Relaxed point defects in Mo9Se11 (P63/m)

Each is one defect in a periodic cell, named by the atoms that it adds and removes. Nearby atoms may have rearranged, and its site needn't be the most stable one. Unless it was free, the lattice is the bulk crystal's, which may come from another functional.

One Mo vacancy (Mo35Se44), relaxed in r2SCAN:
79
Lattice="-9.5587 0 0 4.7793 -8.2781 0 0 0 24.3836" pbc="T T T"
Mo -3.866 -3.965 0.716
Mo -4.122 -1.337 0.711
Se -6.526 -0.563 0.793
Se -6.164 -5.057 0.878
Se -1.774 -2.45 0.992
Se -0.116 -5.583 1.249
Se -3.208 -5.202 3.046
Mo -5.559 -4.044 3.008
Mo -3.297 -2.639 3.043
Mo -5.71 -1.428 2.98
Se -3.525 -0.058 3.026
Se -7.808 -2.881 3.319
Se -0.006 -5.484 4.832
Se -6.029 -5.437 5.09
Se -1.794 -2.444 5.12
Se -6.5 -0.288 5.098
Mo -3.888 -3.958 5.325
Mo -4.152 -1.341 5.318
Mo -6.316 -2.889 5.393
Mo -0.621 -6.895 6.825
Mo 1.518 -5.328 6.841
Mo -0.891 -4.256 6.847
Se 1.743 -7.926 7.017
Se -2.986 -5.785 7.024
Se 1.239 -2.76 7.086
Se -4.729 -2.718 7.355
Se -1.318 -8.193 9.107
Mo 0.839 -6.8 9.131
Mo -1.543 -5.611 9.125
Se 2.961 -5.312 9.137
Mo 0.678 -4.141 9.154
Se -1.673 -3.049 9.154
Se -4.803 -2.784 10.944
Se 1.716 -7.982 11.225
Se -3.005 -5.821 11.217
Se 1.217 -2.806 11.258
Mo -0.642 -6.934 11.423
Mo 1.498 -5.381 11.437
Mo -0.922 -4.303 11.442
Mo -4.177 -1.394 12.948
Mo -3.906 -4.028 12.952
Mo -6.32 -2.953 12.95
Se -6.045 -5.522 13.144
Se -6.531 -0.343 13.148
Se -1.819 -2.502 13.166
Se -0.025 -5.548 13.44
Mo -5.499 -4.174 15.245
Se -7.783 -3.002 15.241
Mo -5.656 -1.517 15.248
Se -3.153 -5.27 15.251
Mo -3.28 -2.708 15.253
Se -3.501 -0.124 15.257
Se -0.06 -5.565 17.04
Se -6.066 -5.528 17.339
Se -1.838 -2.516 17.347
Se -6.557 -0.364 17.346
Mo -6.345 -2.965 17.541
Mo -3.924 -4.044 17.555
Mo -4.199 -1.41 17.554
Mo 1.466 -5.395 19.035
Mo -0.958 -4.333 19.045
Mo -0.66 -6.952 19.063
Se 1.72 -7.988 19.233
Se 1.19 -2.828 19.241
Se -3.028 -5.857 19.289
Se -4.834 -2.795 19.556
Se -1.331 -8.246 21.344
Mo 0.83 -6.848 21.331
Se 2.915 -5.326 21.327
Se -1.761 -3.113 21.318
Mo -1.547 -5.658 21.392
Mo 0.639 -4.149 21.352
Se -4.714 -2.76 23.191
Se 1.171 -2.782 23.38
Se 1.778 -7.936 23.495
Se -2.937 -5.844 23.528
Mo 1.446 -5.363 23.576
Mo -0.617 -7.026 23.65
Mo -0.879 -4.234 23.692

One Se vacancy (Mo36Se43), relaxed in r2SCAN:
79
Lattice="-9.5587 0 0 4.7793 -8.2781 0 0 0 24.3836" pbc="T T T"
Mo -3.688 -3.927 0.794
Mo -6.361 -2.689 0.789
Mo -4.133 -1.381 0.846
Se -1.707 -2.457 0.963
Se -6.5 -0.203 1.023
Se 0.211 -5.505 1.229
Mo -5.453 -4.063 2.934
Se -3.172 -5.272 2.96
Se -7.747 -2.923 3.021
Mo -3.218 -2.652 3.072
Mo -5.606 -1.418 3.07
Se -3.427 -0.077 3.072
Se 0.013 -5.536 4.829
Se -6.028 -5.488 5.021
Se -1.786 -2.493 5.171
Se -6.507 -0.315 5.175
Mo -3.902 -4.016 5.302
Mo -6.281 -2.922 5.293
Mo -4.153 -1.382 5.356
Mo 1.541 -5.383 6.811
Mo -0.882 -4.31 6.847
Mo -0.608 -6.927 6.857
Se 1.78 -7.966 7.043
Se -2.981 -5.816 7.026
Se 1.279 -2.82 7.036
Se -4.773 -2.806 7.326
Se -1.293 -8.215 9.13
Mo 0.863 -6.821 9.134
Mo -1.526 -5.635 9.127
Se 2.987 -5.339 9.132
Mo 0.701 -4.173 9.128
Se -1.649 -3.071 9.134
Se -4.775 -2.784 10.931
Se 1.745 -7.981 11.233
Se -2.981 -5.827 11.223
Se 1.247 -2.813 11.223
Mo -0.617 -6.934 11.427
Mo 1.527 -5.378 11.433
Mo -0.894 -4.306 11.428
Mo -3.884 -4.025 12.937
Mo -6.301 -2.948 12.936
Mo -4.162 -1.389 12.939
Se -6.02 -5.519 13.14
Se -1.799 -2.501 13.149
Se -6.521 -0.344 13.132
Se 0.005 -5.543 13.436
Se -3.129 -5.261 15.242
Mo -5.477 -4.164 15.234
Se -7.763 -2.998 15.223
Mo -3.262 -2.699 15.236
Mo -5.643 -1.507 15.232
Se -3.487 -0.116 15.243
Se -0.051 -5.566 17.033
Se -6.045 -5.52 17.322
Se -1.826 -2.511 17.339
Se -6.55 -0.348 17.324
Mo -3.903 -4.034 17.549
Mo -6.325 -2.946 17.525
Mo -4.192 -1.396 17.532
Mo 1.479 -5.395 19.014
Mo -0.937 -4.317 19.047
Mo -0.671 -6.95 19.056
Se 1.699 -7.995 19.228
Se 1.21 -2.826 19.206
Se -3.019 -5.832 19.281
Se -4.812 -2.796 19.542
Mo 0.826 -6.837 21.33
Se 2.961 -5.373 21.262
Mo 0.674 -4.167 21.317
Se -1.67 -3.066 21.347
Se -1.332 -8.213 21.383
Mo -1.573 -5.627 21.376
Se -4.855 -2.968 23.232
Se 1.312 -2.82 23.428
Se 1.809 -7.986 23.465
Se -2.951 -5.792 23.53
Mo 1.552 -5.428 23.508
Mo -0.574 -6.869 23.619
Mo -0.789 -4.264 23.62
